Relaxed point defects in CsCdBr3 (Pm-3m)

Each is one defect in a periodic cell, named by the atoms that it adds and removes. Nearby atoms may have rearranged, and its site needn't be the most stable one. Unless it was free, the lattice is the bulk crystal's, which may come from another functional.

Cs in place of one Cd atom (Br30Cd9Cs11, charge -1), loosely relaxed in r2SCAN+rVV10:
50
Lattice="-5.494 0 -10.9879 5.494 -10.9879 0 -10.9879 0 5.494" pbc="T T T"
Cs -5.496 0 -10.985
Cs -2.732 -8.206 -8.236
Br -5.48 -5.576 -8.199
Cs -8.251 -2.798 -8.242
Cs -2.757 -2.787 -8.214
Br -10.977 -0.006 -8.243
Br -5.658 -0.054 -7.914
Cd -5.351 -10.886 -5.539
Br -0.026 -8.203 -5.506
Br -10.908 -7.897 -5.537
Cd -5.484 -5.454 -5.486
Br -2.74 -5.464 -5.481
Cd -0.002 -5.497 -5.498
Br -8.194 -5.411 -5.488
Cd -10.988 -5.326 -5.502
Br -10.96 -2.72 -5.47
Br -5.416 -8.168 -5.442
Br -5.46 -2.769 -5.4
Br -8.262 -0.049 -5.428
Br -7.907 -10.974 -5.333
Cd 0.049 -10.973 -5.35
Br -0.148 -10.913 -2.762
Cs -2.755 -8.195 -2.759
Br 0.007 -5.542 -2.788
Cs -2.742 -2.799 -2.753
Cs -8.242 -8.193 -2.748
Br -10.998 -5.46 -2.715
Br -5.495 -5.501 -2.748
Cs -8.24 -2.794 -2.739
Br -10.858 -0.063 -2.731
Br -3.077 -0.008 -0.193
Br -2.726 -10.945 -0.064
Br -5.534 -8.224 -0.08
Br -5.568 -2.821 -0.071
Cd -11.03 -0.019 -0.144
Br -0.036 -8.268 -0.017
Cd -0.003 -5.662 0.003
Br -2.799 -5.582 -0.01
Br -8.25 -5.525 -0.02
Cd -5.506 -5.537 -0.011
Br 2.745 -5.493 -0.001
Br -0.093 -3.09 0.021
Br -10.963 -2.789 -0.003
Cd -5.632 -0.104 0.04
Br -13.731 -0.002 0.001
Br -5.339 -10.955 2.418
Cs -8.236 -8.203 2.715
Cs -2.74 -8.194 2.744
Br -5.513 -5.399 2.7
Cs -8.257 -2.784 2.734

Cd in place of one Br atom (Br29Cd11Cs10, charge +1), relaxed in r2SCAN+rVV10:
50
Lattice="-5.494 0 -10.9879 5.494 -10.9879 0 -10.9879 0 5.494" pbc="T T T"
Cs -8.231 -2.747 -8.251
Cs -2.768 -8.262 -8.231
Br -5.499 -5.477 -8.234
Br -5.204 -0.038 -8.248
Cs -2.738 -2.947 -8.004
Br -8.208 -0.041 -5.617
Cd -5.346 -10.95 -5.489
Br -10.709 -8.259 -5.497
Br -5.812 -8.265 -5.545
Br -0.025 -8.279 -5.508
Br -2.784 -5.647 -5.455
Cd -10.995 -5.473 -5.495
Cd -5.525 -5.509 -5.488
Cd -0.011 -5.519 -5.489
Br -8.285 -5.275 -5.491
Br -11.331 -2.701 -5.489
Br -5.45 -2.735 -5.459
Cd -13.737 -0.312 -5.514
Cd -5.407 -0.013 -5.491
Br 2.818 -10.963 -5.294
Cs -2.753 -8.241 -2.752
Br -5.497 -5.505 -2.756
Cs -8.27 -2.744 -2.763
Br -11.249 -0.011 -2.783
Br 0.01 -10.97 -2.743
Br -11.009 -5.514 -2.744
Br 0.008 -5.524 -2.743
Cs -2.725 -2.755 -2.73
Cs -8.239 -8.135 -2.629
Br -8.303 -0.035 -0.202
Cd -0.08 -10.974 0.002
Cd 5.35 -10.932 0.002
Br -0.045 -8.252 0.022
Br -5.438 -8.225 -0.009
Br 2.78 -5.718 -0.001
Br -8.241 -5.54 -0.022
Cd -5.476 -5.484 -0.011
Cd 0.036 -5.468 0
Br -2.701 -5.345 -0.023
Br -11.025 -2.773 0.015
Br -5.497 -2.729 -0.038
Br 0.362 -2.711 0.024
Cd -10.982 0.001 0.002
Br -2.779 -0.033 0.128
Cs -8.245 -2.936 2.524
Cs -2.763 -8.084 2.591
Br -5.475 -5.464 2.738
Cs -8.212 -8.256 2.764
Br -10.72 -0.022 2.786
Br -5.791 -0.027 2.753

Cd in place of one Br atom (Br29Cd11Cs10, charge +3), relaxed in r2SCAN+rVV10:
50
Lattice="-5.494 0 -10.9879 5.494 -10.9879 0 -10.9879 0 5.494" pbc="T T T"
Br -5.445 -5.391 -8.29
Br -5.123 -0.011 -8.282
Cs -2.59 -8.138 -8.225
Cs -8.17 -2.864 -8.222
Cs -2.811 -3.023 -7.736
Br -11.023 -2.891 -5.702
Br -8.155 -0.198 -5.68
Cd 0.164 -10.872 -5.579
Cd -5.073 -10.458 -5.63
Br -0.093 -8.213 -5.51
Cd -11.028 -5.606 -5.505
Br -8.26 -5.356 -5.51
Cd -5.499 -5.288 -5.511
Cd -13.186 -1.407 -5.491
Br -10.701 -8.308 -5.44
Br -2.762 -5.563 -5.365
Br -5.486 -2.603 -5.386
Br -5.717 -7.987 -5.339
Br -12.003 -0.139 -3.454
Br 0.213 -10.799 -2.837
Br -11.072 -5.422 -2.768
Cs -8.3 -2.881 -2.826
Cs -2.691 -8.083 -2.745
Cs -8.289 -8.006 -2.655
Br -0.008 -5.542 -2.672
Br -5.451 -5.25 -2.693
Cs -2.724 -2.673 -2.744
Br -8.415 -0.073 -0.614
Br -5.363 -8.262 -0.234
Cd -5.702 -0.11 -0.25
Br 2.707 -5.671 -0.063
Br -8.263 -5.566 -0.086
Br -8.075 -10.915 -0.017
Cd 0.004 -5.904 0.006
Cd -10.995 -5.466 -0.001
Cd -5.456 -5.516 -0.035
Br -2.626 -5.254 -0.013
Br -11.02 -2.722 -0.007
Br 0.909 -2.4 0.035
Cd 5.192 -10.906 0.08
Cd -5.435 -10.948 0.253
Br -5.514 -2.66 0.288
Br -2.867 -0.13 0.313
Br -0.101 -8.569 0.578
Cs -8.359 -3.141 2.348
Cs -8.139 -8.228 2.633
Cs -2.876 -7.866 2.73
Br -5.566 -5.567 2.671
Br -5.184 -10.932 2.912
Br -6.776 -0.019 3.375

Cd in place of one Br atom (Br29Cd11Cs10, charge +2, atomic moments summing to 0.6 μB), relaxed in r2SCAN+rVV10:
50
Lattice="-5.494 0 -10.9879 5.494 -10.9879 0 -10.9879 0 5.494" pbc="T T T"
Cd -0.21 -10.892 -10.883
Cs -8.181 -2.775 -8.284
Br -5.029 -0.069 -8.272
Cs -2.747 -8.168 -8.21
Br -5.465 -5.384 -8.235
Cs -2.721 -2.926 -7.927
Cd -13.759 -0.725 -6.137
Br -8.198 -0.099 -5.765
Br -0.051 -8.283 -5.597
Br -5.823 -8.243 -5.55
Cd 0.118 -10.97 -5.492
Br -10.68 -8.254 -5.471
Cd -11.008 -5.465 -5.489
Cd -5.524 -5.468 -5.486
Cd -0.023 -5.52 -5.502
Br -8.302 -5.185 -5.503
Br -11.599 -2.603 -5.517
Cd -5.283 -10.891 -5.448
Br -2.786 -5.644 -5.422
Br -5.431 -2.692 -5.411
Br 2.869 -10.945 -5.127
Br -10.998 -5.397 -2.761
Br -11.343 -0.005 -2.822
Br -0.043 -10.892 -2.744
Cs -2.755 -8.236 -2.709
Cs 2.752 -8.236 -2.709
Cs -8.224 -8.108 -2.665
Br -0.005 -5.628 -2.737
Br -5.486 -5.504 -2.742
Cs -8.212 -2.75 -2.746
Cs -2.766 -2.781 -2.717
Br -8.34 -0.118 -0.212
Br -8.24 -5.639 -0.092
Cd -5.493 -10.983 -0.044
Cd -0.131 -10.984 -0.011
Br 2.778 -5.747 -0.024
Cd -5.462 -5.502 -0.014
Cd 0.054 -5.501 -0.001
Br -2.666 -5.293 -0.021
Br -5.47 -2.711 0.008
Br 0.58 -2.648 -0.021
Br -5.373 -8.238 0.087
Br -11.063 -2.772 0.099
Br -0.068 -8.297 0.186
Br -2.825 -0.026 0.192
Cs -8.273 -3.19 2.337
Cs -2.76 -7.909 2.658
Br -5.472 -5.428 2.743
Br -6.181 -0.044 2.891
Br -10.413 -0.026 2.954

Cd in place of one Cs atom (Br30Cd11Cs9, charge +1), relaxed in r2SCAN+rVV10:
50
Lattice="-5.494 0 -10.9879 5.494 -10.9879 0 -10.9879 0 5.494" pbc="T T T"
Cs -8.255 -2.758 -8.441
Cs -2.818 -8.269 -8.265
Br -5.608 -0.253 -8.29
Br -5.699 -5.432 -8.181
Cs -2.899 -2.697 -8.187
Br 0.587 -8.136 -6.277
Br -5.543 -8.313 -5.586
Br -10.584 -2.787 -5.629
Cd -5.448 -0.087 -5.571
Cd -10.923 -10.971 -5.5
Br -2.636 -10.706 -5.486
Br -2.71 -5.728 -5.485
Cd -5.439 -5.585 -5.487
Cd -11.035 -5.47 -5.544
Br -13.698 -0.188 -5.496
Cd -10.955 -0.043 -5.499
Cd -0.043 -5.464 -5.396
Br -13.72 -5.354 -5.409
Br -5.681 -2.865 -5.391
Br -2.765 -0.214 -5.419
Br -11.034 -8.203 -5.175
Br -8.303 -5.897 -4.988
Br 0.01 -10.728 -2.819
Br 0.202 -5.902 -2.797
Br -5.518 -5.667 -2.759
Cs -2.803 -2.821 -2.766
Br -10.997 -0.164 -2.752
Cs -2.871 -8.324 -2.655
Br -11.082 -5.065 -2.707
Cs -8.174 -2.499 -2.75
Cd -8.884 -6.744 -2.533
Br -8.198 -5.338 -0.259
Br -0.067 -2.834 -0.223
Br -5.706 -8.26 -0.052
Br -2.715 -5.612 -0.099
Br -5.489 -2.782 -0.115
Br -2.725 -0.044 -0.094
Br -2.728 -10.979 0.023
Cd 0.035 -10.986 -0.046
Cd -5.4 -5.534 -0.019
Cd 0.026 -5.514 0.005
Cd -11 0 -0.028
Br 0.065 -8.224 0.126
Br -10.958 -2.76 0.264
Br -5.421 -5.598 2.734
Br -5.442 -0.099 2.717
Br -5.421 -10.893 2.766
Cs -8.109 -8.333 2.804
Cs -2.73 -8.333 2.773
Cs -8.157 -2.763 2.756
